Relaxed surfaces of AuNb5Sb2 (P-4m2)

Miller indices refer to the conventional cell with roughly a = 5.2 Å, c = 5.3 Å. A slab's termination, or an adsorbate's site, needn't be the most stable one. Unless it was free, the lattice is the bulk crystal's, which may come from another functional.

A (001) slab (4 Au, 20 Nb and 8 Sb atoms), relaxed in RPBE:
32
Lattice="7.5023 0 0 0 7.5023 0 0 0 25.6753" pbc="T T F"
Au 1.88 1.76 6.562
Sb 5.631 1.761 8.675
Sb 1.88 5.512 8.683
Nb 2.787 0.848 8.978
Nb 0.973 2.674 8.978
Nb 6.539 4.61 9.094
Nb 4.724 6.413 9.094
Nb 3.754 3.638 9.95
Nb 0.006 7.385 9.95
Nb 4.694 0.818 11.416
Nb 6.569 2.703 11.416
Nb 0.947 4.577 11.431
Nb 2.813 6.447 11.431
Sb 1.88 1.761 11.548
Sb 5.631 5.512 11.623
Au 3.735 3.636 12.819
Au 0.025 7.387 12.819
Sb 5.631 1.761 14.014
Sb 1.88 5.512 14.09
Nb 2.813 0.826 14.207
Nb 0.947 2.696 14.207
Nb 6.569 4.57 14.222
Nb 4.693 6.454 14.222
Nb 3.754 3.634 15.687
Nb 0.006 7.389 15.687
Nb 4.724 0.859 16.544
Nb 6.539 2.662 16.544
Nb 0.973 4.599 16.66
Nb 2.787 6.425 16.66
Sb 1.88 1.761 16.955
Sb 5.631 5.512 16.963
Au 1.88 5.512 19.075

A (001) slab with N added as an adsorbate (4 Au, 1 N, 20 Nb and 8 Sb atoms), relaxed in RPBE with the first 23 atoms held:
33
Lattice="7.5023 0 0 0 7.5023 0 0 0 25.6753" pbc="T T F"
Au 1.88 1.76 5.312
Sb 5.631 1.761 7.425
Sb 1.88 5.512 7.433
Nb 2.787 0.848 7.728
Nb 0.973 2.674 7.728
Nb 6.539 4.61 7.844
Nb 4.724 6.413 7.844
Nb 3.754 3.638 8.7
Nb 0.006 7.385 8.7
Nb 4.694 0.818 10.166
Nb 6.569 2.703 10.166
Nb 0.947 4.577 10.181
Nb 2.813 6.447 10.181
Sb 1.88 1.761 10.298
Sb 5.631 5.512 10.373
Au 3.735 3.636 11.569
Au 0.025 7.387 11.569
Sb 5.631 1.761 12.764
Sb 1.88 5.512 12.84
Nb 2.813 0.826 12.957
Nb 0.947 2.696 12.957
Nb 6.569 4.57 12.972
Nb 4.693 6.454 12.972
Nb 0.002 7.392 14.385
Nb 3.72 3.682 14.564
Nb 4.649 0.821 15.287
Nb 6.575 2.737 15.288
Nb 0.971 4.648 15.43
Nb 2.739 6.431 15.427
Sb 1.752 1.728 15.718
Sb 5.67 5.644 15.731
N 4.699 2.697 16.017
Au 1.848 5.547 17.864
